Relaxed structures from a DFT study of interstitial H in a stack of orthorhombic Hf0.5Zr0.5O2 between TiN(111) electrodes with 5.6 more O per nm²

They can include metastable forms and reference structures, such as a clean host or a free molecule. Learned potentials proposed many of the starting structures, and made any amorphous part.

A periodic cell (HHf36N60O162Ti80Zr36), relaxed in r2SCAN:
375
Lattice="15.1531 0 0 0 10.5307 0 -0.4786 1.3889 25.1728" pbc="T T T"
Ti 1.724 2.493 0.03
Ti 7.704 2.515 0.014
Ti 4.678 2.562 0.017
Ti 9.187 5.081 0.031
Ti 12.295 5.233 0.02
Ti 1.7 7.772 0.041
Ti 4.66 7.835 0.012
Ti 7.737 7.793 0.005
Ti 10.74 7.81 0.022
Ti 9.195 10.34 0.037
Ti 3.178 10.363 0.047
Ti 3.214 5.117 0.069
N 12.257 3.449 1.006
N 1.673 0.767 1.131
N 4.691 0.783 1.12
N 7.704 0.772 1.129
N 10.724 0.765 1.1
N 13.782 0.834 1.056
N 0.189 3.434 1.078
N 6.2 3.428 1.115
N 1.657 6.025 1.117
N 7.707 6.039 1.123
N 10.751 6.01 1.072
N 4.697 6.066 1.141
N 13.787 6.08 1.116
N 0.138 8.699 1.072
N 6.207 8.69 1.108
N 12.279 8.714 1.082
N 3.195 3.395 1.168
N 9.197 3.368 1.164
N 9.227 8.634 1.156
N 3.18 8.657 1.169
Ti 13.796 4.31 2.249
Ti 9.23 1.646 2.303
Ti 0.128 1.66 2.281
Ti 3.169 1.659 2.308
Ti 6.203 1.667 2.308
Ti 12.285 1.687 2.256
Ti 1.668 4.292 2.298
Ti 4.705 4.286 2.331
Ti 7.699 4.276 2.324
Ti 10.733 4.271 2.276
Ti 0.123 6.933 2.292
Ti 3.196 6.937 2.324
Ti 6.203 6.93 2.305
Ti 9.235 6.919 2.301
Ti 12.282 6.947 2.294
Ti 4.693 9.547 2.319
Ti 7.715 9.544 2.322
Ti 1.672 9.564 2.295
Ti 10.739 9.554 2.285
Ti 13.78 9.595 2.265
N 1.653 2.546 3.54
N 10.754 2.538 3.529
N 13.784 2.558 3.511
N 0.14 5.181 3.528
N 12.268 5.181 3.515
N 1.649 7.809 3.534
N 10.757 7.802 3.539
N 13.783 7.822 3.521
N 0.14 10.452 3.527
N 12.272 10.457 3.511
N 4.694 2.53 3.567
N 7.717 2.519 3.571
N 3.177 5.175 3.558
N 6.203 5.155 3.569
N 9.228 5.153 3.552
N 4.699 7.799 3.571
N 7.721 7.785 3.569
N 3.18 10.442 3.555
N 6.203 10.42 3.563
N 9.226 10.419 3.556
Ti 1.647 0.805 4.788
Ti 4.7 0.78 4.808
Ti 7.704 0.754 4.816
Ti 10.75 0.786 4.779
Ti 13.785 0.797 4.772
Ti 0.136 3.43 4.775
Ti 3.171 3.421 4.808
Ti 6.214 3.378 4.836
Ti 9.24 3.414 4.798
Ti 12.28 3.435 4.758
Ti 4.7 6.04 4.809
Ti 7.704 6.024 4.816
Ti 10.743 6.045 4.784
Ti 13.784 6.05 4.784
Ti 1.648 6.064 4.787
Ti 6.217 8.645 4.832
Ti 0.135 8.697 4.768
Ti 3.168 8.686 4.797
Ti 9.239 8.675 4.799
Ti 12.282 8.7 4.76
N 12.276 1.694 5.945
N 10.753 4.322 5.94
N 12.269 6.954 5.949
N 1.656 9.589 5.948
N 10.753 9.591 5.934
N 6.196 1.615 6.027
N 9.251 1.644 5.972
N 0.147 1.673 5.984
N 3.171 1.697 5.959
N 7.727 4.239 6.038
N 1.649 4.316 5.96
N 4.677 4.278 5.996
N 13.772 4.309 5.973
N 0.144 6.939 5.968
N 6.198 6.878 6.025
N 9.251 6.91 5.976
N 3.171 6.959 5.959
N 4.68 9.543 5.982
N 7.729 9.504 6.04
N 13.777 9.581 5.963
Ti 10.778 2.592 7.032
Ti 12.219 5.198 7.04
Ti 1.677 7.847 7.046
Ti 10.781 7.866 7.035
Ti 3.161 10.491 7.039
Ti 12.222 10.468 7.025
Ti 7.732 2.433 7.108
Ti 4.669 2.544 7.098
Ti 1.688 2.572 7.065
Ti 13.782 2.568 7.065
Ti 6.191 5.105 7.107
Ti 0.15 5.188 7.066
Ti 3.146 5.227 7.054
Ti 9.256 5.18 7.086
Ti 7.733 7.695 7.114
Ti 4.672 7.809 7.088
Ti 13.784 7.833 7.054
Ti 0.155 10.436 7.065
Ti 6.194 10.369 7.104
Ti 9.26 10.446 7.087
O 10.755 0.863 8.266
O 3.169 3.516 8.301
O 12.296 3.486 8.333
O 1.609 6.142 8.311
O 10.745 6.145 8.278
O 3.191 8.769 8.252
O 12.309 8.766 8.296
O 1.64 0.834 8.363
O 4.575 0.641 8.52
O 7.573 0.613 8.51
O 13.966 0.788 8.507
O 6.352 3.237 8.495
O 9.358 3.272 8.504
O -0.038 3.403 8.549
O 4.571 5.9 8.511
O 7.568 5.884 8.492
O 13.966 6.049 8.52
O 6.353 8.526 8.529
O 9.356 8.52 8.517
O -0.032 8.683 8.492
Hf 0.486 1.73 9.844
Hf 13.482 4.404 9.793
Hf 0.479 7.043 9.815
Hf 13.446 9.69 9.778
Hf 5.863 1.56 9.899
Hf 8.047 4.202 9.858
Hf 5.815 6.847 9.908
Hf 8.01 9.458 9.855
Hf 10.625 1.952 10.001
Hf 10.567 7.191 10.024
Hf 3.279 9.838 9.997
Hf 3.33 4.531 10.07
O 1.856 8.44 10.525
O 12.069 5.782 10.607
O 12.069 11.077 10.626
O 1.867 3.09 10.656
O 4.681 3.089 10.75
O 9.228 5.755 10.722
O 9.312 11.055 10.737
O 1.88 5.825 10.838
O 4.582 8.464 10.806
O 11.984 8.533 10.815
O 7.28 2.567 10.874
O 12.048 3.242 10.865
O 6.63 5.18 10.876
O 1.883 11.073 10.939
O 7.189 7.844 10.955
O 6.707 10.5 10.955
O 14.452 8.416 11.074
O 14.532 11.074 11.146
O 14.543 3.192 11.178
O 9.506 3.309 11.238
O 14.549 5.796 11.154
O 4.438 6.004 11.223
O 9.415 8.628 11.198
O 4.419 0.641 11.279
Zr 10.86 4.69 12.093
Zr 13.017 7.205 12.144
Zr 10.839 10.012 12.058
Zr 13.068 1.896 12.156
Zr 3.043 2.011 12.153
Zr 0.886 4.564 12.212
Zr 2.937 7.368 12.174
O 3.266 4.144 12.3
O 10.664 6.81 12.262
Zr 0.911 9.604 12.284
Zr 8.43 1.671 12.384
Zr 5.45 4.39 12.415
Zr 8.459 7.024 12.428
Zr 5.472 9.573 12.443
H 1.04 7.644 12.571
O 1.537 3.002 13.448
O 6.808 3.121 13.408
O 11.803 3.211 13.405
O 12.399 5.651 13.385
O 7.048 5.772 13.385
O 11.893 8.533 13.417
O 12.277 10.98 13.417
O 2.122 5.881 13.518
O 6.914 8.39 13.452
O 7.048 11.019 13.462
O 2.112 11.071 13.479
O 4.335 7.91 13.693
O 9.611 10.533 13.674
O 4.225 2.539 13.844
O 9.63 5.213 13.753
O 14.216 7.764 13.846
O 14.138 2.412 13.934
O -0.208 5.064 13.912
O -0.244 10.335 13.944
O 9.18 2.572 14.057
O 9.21 7.869 14.133
O 4.734 10.451 14.122
O 4.765 5.188 14.182
Hf 10.887 1.612 14.605
Hf 3.016 4.218 14.646
Hf 10.93 6.868 14.573
Hf 0.698 1.537 14.717
Hf 5.811 1.606 14.744
Hf 8.065 4.238 14.696
Hf 13.245 4.184 14.674
Hf 0.726 6.892 14.668
Hf 5.831 6.901 14.735
Hf 3.012 9.499 14.66
Hf 8.099 9.542 14.741
Hf 13.218 9.501 14.701
O 11.832 2.969 15.906
O 12.183 5.604 15.856
O 1.742 8.229 15.926
O 11.844 8.228 15.9
O 12.172 10.875 15.927
O 1.734 2.965 15.954
O 6.77 3.002 15.982
O 2.111 5.599 15.982
O 7.143 5.635 15.956
O 6.792 8.273 15.999
O 2.07 10.864 16.007
O 7.126 10.899 16.002
O 9.832 6.358 16.346
O 9.798 1.073 16.363
O 4.088 3.713 16.445
O 9.126 3.74 16.446
O -0.286 6.328 16.423
O -0.311 1.048 16.491
O 4.776 1.114 16.538
O 14.211 3.699 16.468
O 4.804 6.402 16.526
O 4.109 8.952 16.454
O 9.137 9.028 16.5
O 14.228 8.963 16.454
Zr 13.179 1.944 17.217
Zr 8.176 1.955 17.239
Zr 0.733 4.584 17.239
Zr 10.811 4.596 17.154
Zr 8.213 7.207 17.243
Zr 13.21 7.208 17.186
Zr 10.809 9.857 17.227
Zr 3.093 1.959 17.275
Zr 5.736 4.596 17.254
Zr 3.11 7.217 17.26
Zr 0.713 9.848 17.294
Zr 5.736 9.846 17.27
O 12.18 5.858 18.415
O 11.811 3.228 18.464
O 7.129 5.898 18.521
O 11.839 8.489 18.466
O 12.177 11.133 18.528
O 7.139 11.155 18.542
O 1.733 3.259 18.568
O 6.791 3.267 18.565
O 2.077 5.879 18.567
O 1.757 8.518 18.564
O 6.78 8.525 18.587
O 2.068 11.16 18.593
O 9.767 5.204 18.873
O 14.237 7.84 18.939
O 14.228 2.532 18.953
O 4.121 2.575 19.042
O 9.185 2.554 18.971
O -0.328 5.204 18.959
O 4.716 5.193 19.006
O 4.13 7.835 19.037
O 9.195 7.833 18.972
O -0.309 10.446 19.046
O 4.724 10.459 19.022
O 9.788 10.456 18.97
Hf 13.152 4.277 19.691
Hf 10.882 6.907 19.715
Hf 0.691 1.674 19.815
Hf 5.8 1.668 19.771
Hf 10.833 1.669 19.768
Hf 3.076 4.292 19.831
Hf 8.187 4.304 19.78
Hf 0.689 6.922 19.765
Hf 5.803 6.927 19.772
Hf 3.11 9.545 19.834
Hf 8.156 9.546 19.796
Hf 13.156 9.526 19.759
O 12.164 5.608 20.93
O 11.827 2.984 21.039
O 11.803 8.255 21.025
O 7.096 5.585 21.073
O 7.103 10.86 21.085
O 12.19 10.933 21.132
O 1.688 2.986 21.167
O 6.753 2.991 21.172
O 2.064 5.63 21.165
O 6.786 8.224 21.2
O 1.672 8.258 21.172
O 2.114 10.877 21.176
O 14.194 3.645 21.349
O 9.701 6.257 21.293
O 9.211 3.627 21.434
O -0.356 6.345 21.408
O 4.73 6.298 21.428
O 14.144 8.971 21.433
O 9.727 11.532 21.404
O 4.752 11.573 21.443
O 4.107 3.656 21.549
O 9.198 8.895 21.475
O -0.315 11.554 21.526
O 4.116 8.889 21.556
Zr 8.184 1.933 22.233
Zr 10.809 9.816 22.222
Zr 3.141 1.932 22.26
Zr 13.259 2.06 22.334
Zr 10.834 4.676 22.282
Zr 3.126 7.122 22.301
Zr 8.207 7.104 22.274
Zr 0.591 9.805 22.26
Zr 0.454 4.697 22.359
Zr 5.685 4.68 22.386
Zr 5.682 9.923 22.392
Zr 13.251 7.246 22.505
O 11.696 6.256 23.313
O 14.048 5.471 23.612
O 11.833 3.183 23.733
O 11.845 8.774 23.714
O -0.297 3.009 23.825
O 9.56 5.289 23.798
O 7.018 5.818 23.753
O -0.265 8.383 23.814
O 7.169 11 23.781
O 5.718 3.183 23.902
O 1.437 5.683 23.919
O 4.215 5.698 23.864
O 5.714 8.465 23.925
O 1.215 10.894 23.932
O 4.217 10.945 23.869
O 13.313 11.152 23.882
O 8.651 2.838 23.995
O 2.725 2.958 23.982
O 8.715 8.175 23.979
O 2.709 8.258 23.972
O 10.218 10.883 23.962
Ti 13.384 3.984 25.082
Ti -0.352 6.608 25.104
Ti 13.302 9.201 25.103
Ti -0.303 11.877 25.144
Ti 10.181 3.896 25.168
Ti 5.688 6.58 25.169
Ti 5.715 11.841 25.159
Ti 11.772 11.861 25.151

A periodic cell (HHf36N60O162Ti80Zr36), relaxed in HSE06:
375
Lattice="15.1531 0 0 0 10.5307 0 -0.4786 1.3889 25.1728" pbc="T T T"
Ti 1.793 2.536 0.05
Ti 10.68 2.476 0.035
Ti 4.661 2.643 0.02
Ti 6.2 5.152 0.025
Ti 12.295 5.263 0.043
Ti 7.744 7.721 0.048
Ti 10.754 7.79 0.028
Ti 4.636 7.914 0.013
Ti 3.194 10.3 0.045
Ti 6.229 10.422 0.024
Ti 0.113 10.511 0.001
Ti 7.717 2.415 0.073
Ti 3.224 5.055 0.072
Ti 9.201 5.075 0.057
Ti 1.755 7.815 0.057
Ti 9.202 10.335 0.064
N 12.29 3.446 1.018
N 1.674 0.756 1.114
N 4.691 0.775 1.11
N 10.73 0.753 1.131
N 13.755 0.819 1.091
N 0.205 3.427 1.079
N 6.198 3.422 1.129
N 1.662 6.026 1.115
N 7.74 6.022 1.136
N 10.765 6.014 1.091
N 4.706 6.057 1.124
N 0.149 8.691 1.064
N 6.197 8.684 1.122
N 12.306 8.702 1.074
N 7.745 0.745 1.158
N 9.145 3.338 1.167
N 3.216 3.394 1.212
N 13.773 6.077 1.163
N 9.185 8.613 1.151
N 3.195 8.655 1.209
Ti 0.077 1.646 2.248
Ti 10.711 4.247 2.206
Ti 13.829 4.349 2.231
Ti 10.727 9.523 2.217
Ti 13.814 9.639 2.246
Ti 9.244 1.619 2.316
Ti 12.331 1.619 2.315
Ti 3.152 1.693 2.291
Ti 6.249 1.659 2.262
Ti 1.738 4.271 2.303
Ti 7.653 4.315 2.316
Ti 0.091 6.932 2.279
Ti 6.256 6.936 2.266
Ti 9.266 6.893 2.294
Ti 3.179 6.97 2.304
Ti 1.744 9.541 2.306
Ti 7.66 9.582 2.32
Ti 4.657 4.21 2.38
Ti 12.306 6.886 2.361
Ti 4.644 9.481 2.36
N 1.655 2.54 3.525
N 10.754 2.511 3.533
N 13.775 2.558 3.517
N 0.148 5.175 3.515
N 12.271 5.175 3.518
N 1.646 7.805 3.523
N 10.761 7.775 3.539
N 13.778 7.821 3.523
N 0.146 10.439 3.517
N 12.274 10.448 3.517
N 4.697 2.52 3.561
N 7.715 2.514 3.587
N 6.194 5.14 3.562
N 9.219 5.14 3.556
N 3.184 5.172 3.563
N 4.698 7.791 3.564
N 7.719 7.779 3.581
N 3.18 10.435 3.558
N 6.191 10.401 3.56
N 9.218 10.403 3.561
Ti 1.61 0.818 4.747
Ti 4.727 0.812 4.731
Ti 12.221 3.478 4.701
Ti 4.737 6.075 4.728
Ti 12.233 8.741 4.711
Ti 10.723 0.75 4.787
Ti 13.843 0.801 4.817
Ti 0.109 3.345 4.757
Ti 9.273 3.445 4.756
Ti 10.718 6.006 4.794
Ti 1.617 6.079 4.756
Ti 13.848 6.062 4.817
Ti 0.107 8.621 4.773
Ti 9.276 8.701 4.755
Ti 7.648 0.752 4.859
Ti 6.24 3.305 4.858
Ti 3.171 3.395 4.892
Ti 7.649 6.025 4.853
Ti 6.233 8.57 4.853
Ti 3.158 8.658 4.889
N 10.747 4.286 5.844
N 10.751 9.557 5.833
N 0.192 1.695 5.942
N 3.173 1.65 5.901
N 3.179 6.916 5.907
N 0.194 6.96 5.943
N 6.147 1.607 5.994
N 9.234 1.618 5.989
N 12.263 1.679 5.955
N 7.729 4.245 6.037
N 1.619 4.322 5.964
N 4.697 4.262 6.004
N 13.758 4.293 5.959
N 6.149 6.871 5.99
N 9.24 6.887 5.989
N 12.265 6.946 5.96
N 4.693 9.525 6.005
N 7.729 9.509 6.034
N 1.62 9.594 5.97
N 13.762 9.566 5.975
Ti 1.712 2.539 7.033
Ti 13.809 2.525 7.011
Ti 10.759 2.653 7.026
Ti 12.136 5.14 7.018
Ti 0.133 5.264 7.004
Ti 1.709 7.806 7.04
Ti 13.812 7.777 7.024
Ti 10.763 7.937 7.039
Ti 12.131 10.393 7.017
Ti 0.148 10.536 7.01
Ti 4.655 2.443 7.112
Ti 7.683 2.423 7.07
Ti 9.339 5.082 7.072
Ti 6.15 5.165 7.075
Ti 3.156 5.276 7.051
Ti 4.664 7.708 7.108
Ti 7.684 7.689 7.068
Ti 9.347 10.336 7.072
Ti 6.155 10.425 7.071
Ti 3.16 10.548 7.051
O 10.746 0.852 8.243
O 1.624 0.838 8.334
O 3.167 3.487 8.251
O 12.27 3.46 8.271
O 1.613 6.09 8.334
O 10.742 6.14 8.255
O 3.163 8.752 8.257
O 12.294 8.756 8.29
O 13.917 6.008 8.412
O 4.548 0.624 8.543
O 7.522 0.578 8.495
O 13.978 0.761 8.494
O 6.375 3.194 8.516
O 9.364 3.274 8.488
O -0.079 3.389 8.498
O 7.524 5.835 8.485
O 4.546 5.897 8.54
O 6.379 8.47 8.525
O -0.082 8.65 8.537
O 9.351 8.552 8.454
Hf 13.462 4.367 9.742
Hf 0.481 1.791 9.806
Hf 0.505 7.035 9.798
Hf 8.018 9.431 9.838
Hf 13.483 9.644 9.77
Hf 5.877 1.536 9.892
Hf 8.036 4.17 9.86
Hf 5.863 6.798 9.895
Hf 10.616 1.909 10.008
Hf 3.307 4.556 10.036
Hf 10.632 7.148 10.043
Hf 3.313 9.838 10.029
O 1.833 3.203 10.642
O 12.077 5.749 10.619
O 12.091 11.046 10.621
O 9.257 5.726 10.725
O 1.841 8.457 10.66
O 4.619 3.113 10.776
O 12.016 3.224 10.835
O 4.617 8.396 10.792
O 12.063 8.482 10.83
O 9.3 11.038 10.752
O 1.924 0.647 10.874
O 7.249 2.548 10.92
O 6.65 5.155 10.886
O 14.564 5.695 10.938
O 1.963 5.926 10.87
O 7.254 7.794 10.92
O 6.689 10.44 10.926
O 14.483 3.114 11.106
O 9.476 8.604 11.147
O 14.586 11.024 11.105
O 9.498 3.281 11.236
O 14.526 8.407 11.158
O 4.445 0.662 11.265
O 4.448 5.934 11.279
Zr 13.041 1.9 12.14
Zr 3.064 2.151 12.091
Zr 10.876 4.677 12.09
Zr 3.082 7.392 12.108
Zr 10.859 9.996 12.054
Zr 0.898 4.727 12.249
Zr 13.114 7.209 12.212
Zr 0.934 9.837 12.184
O 10.675 6.784 12.275
Zr 8.458 1.684 12.41
Zr 5.461 4.328 12.422
Zr 8.481 7.011 12.409
Zr 5.442 9.622 12.446
H 0.416 6.613 12.625
O 1.663 3.106 13.43
O 6.883 3.123 13.443
O 11.829 3.186 13.389
O 12.457 5.615 13.352
O 7.112 5.778 13.407
O 6.905 8.401 13.419
O 11.917 8.536 13.395
O 7.029 11.03 13.444
O 12.28 10.977 13.418
O 2.105 11.137 13.447
O 2.285 5.817 13.502
O 1.693 8.38 13.467
O 9.6 10.544 13.644
O 4.323 2.666 13.69
O 4.354 7.947 13.685
O 9.686 5.197 13.769
O 14.176 2.425 13.876
O -0.234 10.359 13.878
O 14.116 7.726 14.015
O 9.219 2.579 14.063
O -0.137 4.965 14.087
O 4.782 5.201 14.129
O 9.219 7.88 14.104
O 4.692 10.518 14.114
Hf 10.903 1.602 14.617
Hf 0.723 6.816 14.622
Hf 10.939 6.875 14.562
Hf 0.716 1.596 14.699
Hf 5.826 1.643 14.734
Hf 3.05 4.239 14.682
Hf 13.248 4.164 14.696
Hf 8.103 4.253 14.716
Hf 5.857 6.892 14.716
Hf 3.015 9.528 14.699
Hf 8.09 9.538 14.723
Hf 13.243 9.514 14.71
O 12.17 5.606 15.845
O 11.856 2.959 15.908
O 11.835 8.244 15.901
O 12.159 10.875 15.94
O 1.754 2.967 15.966
O 6.791 3.014 16.001
O 2.097 5.607 15.995
O 7.134 5.644 15.969
O 1.741 8.23 15.965
O 6.796 8.281 15.983
O 2.064 10.873 15.988
O 7.112 10.913 15.983
O 9.816 6.363 16.34
O 9.787 1.074 16.366
O 14.834 1.053 16.445
O 4.123 3.71 16.443
O 4.109 8.985 16.428
O 4.76 1.136 16.515
O 9.15 3.738 16.469
O 14.209 3.684 16.502
O -0.297 6.335 16.456
O 4.775 6.412 16.493
O 9.135 9.033 16.487
O 14.214 8.999 16.494
Zr 13.192 1.94 17.236
Zr 8.184 1.972 17.25
Zr 0.711 4.614 17.248
Zr 10.816 4.622 17.166
Zr 8.213 7.23 17.242
Zr 13.209 7.234 17.178
Zr 10.799 9.865 17.23
Zr 3.103 1.986 17.297
Zr 5.743 4.626 17.268
Zr 3.095 7.233 17.262
Zr 0.711 9.858 17.291
Zr 5.736 9.879 17.264
O 12.175 5.881 18.412
O 11.807 3.243 18.462
O 7.117 5.927 18.518
O 11.825 8.504 18.467
O 12.162 11.144 18.53
O 7.12 11.18 18.529
O 1.732 3.289 18.567
O 6.788 3.296 18.575
O 2.065 5.91 18.576
O 1.748 8.547 18.584
O 6.773 8.554 18.568
O 2.059 11.183 18.58
O 9.763 5.223 18.876
O 14.221 7.855 18.944
O 14.215 2.543 18.969
O 4.113 2.608 19.046
O 9.17 2.57 18.988
O -0.327 5.216 18.981
O 4.7 5.225 18.99
O 9.18 7.849 18.971
O 4.125 7.872 19.018
O -0.318 10.473 19.028
O 4.711 10.495 18.998
O 9.773 10.476 18.967
Hf 13.139 4.294 19.703
Hf 10.869 6.92 19.731
Hf 0.691 1.692 19.817
Hf 5.795 1.696 19.777
Hf 10.827 1.686 19.775
Hf 3.057 4.327 19.846
Hf 8.185 4.325 19.801
Hf 0.67 6.945 19.782
Hf 5.786 6.95 19.766
Hf 13.15 9.538 19.756
Hf 3.109 9.574 19.839
Hf 8.143 9.566 19.797
O 12.118 5.61 20.93
O 11.828 2.999 21.044
O 11.801 8.28 21.025
O 7.071 5.613 21.072
O 7.083 10.889 21.083
O 12.179 10.955 21.135
O 1.706 3.002 21.157
O 6.758 3.013 21.183
O 2.029 5.662 21.187
O 1.668 8.285 21.198
O 6.776 8.254 21.183
O 2.097 10.901 21.178
O 9.676 6.274 21.324
O 14.19 3.669 21.368
O 4.7 6.317 21.417
O -0.398 6.382 21.423
O 14.147 9.001 21.435
O 4.726 11.596 21.438
O 9.717 11.554 21.419
O 9.209 3.652 21.46
O 9.185 8.919 21.479
O -0.317 11.579 21.531
O 4.11 3.683 21.558
O 4.114 8.909 21.56
Zr 8.174 1.95 22.243
Zr 10.798 9.848 22.221
Zr 3.133 1.98 22.256
Zr 13.256 2.077 22.328
Zr 10.823 4.707 22.311
Zr 3.121 7.16 22.302
Zr 8.174 7.151 22.265
Zr 0.577 9.838 22.27
Zr 5.677 4.722 22.401
Zr 0.391 4.761 22.4
Zr 5.666 9.969 22.412
Zr 13.237 7.317 22.544
O 11.694 6.305 23.332
O 11.851 3.194 23.726
O 14.051 5.551 23.65
O 7.01 5.894 23.719
O 11.896 8.859 23.652
O -0.281 8.413 23.831
O 7.144 11.042 23.764
O -0.318 3.051 23.855
O 5.748 3.259 23.922
O 9.604 5.257 23.866
O 1.46 5.681 23.93
O 4.222 5.708 23.855
O 5.734 8.536 23.939
O 1.233 10.89 23.94
O 4.218 10.946 23.859
O 13.323 11.212 23.882
O 8.655 2.808 24.012
O 2.741 2.948 24.004
O 8.721 8.145 23.984
O 2.726 8.25 23.996
O 10.213 10.868 23.989
Ti 13.366 3.9 25.135
Ti 13.27 9.117 25.125
Ti 11.793 1.397 25.161
Ti -0.367 6.63 25.152
